Relaxed surfaces of Se2In2Te (R3m)

Miller indices refer to the conventional cell with roughly a = 4.2 Å, c = 31.2 Å. A slab's termination, or an adsorbate's site, needn't be the most stable one. Unless it was free, the lattice is the bulk crystal's, which may come from another functional.

A (0001) slab (4 In, 4 Se and 2 Te atoms), relaxed in r2SCAN with the first 4 atoms held:
10
Lattice="4.1748 0 0 -2.0874 3.6155 0 0 0 31.4042" pbc="T T F"
In 2.087 1.205 12.467
Te 0 0 14.009
Se 0 2.41 17.395
In 2.087 1.205 18.537
Se 0 0 7.155
In 0 2.41 8.307
Se 0 2.41 10.838
Se 2.087 1.205 21.069
In 0 0 22.7
Te 0 2.41 24.237
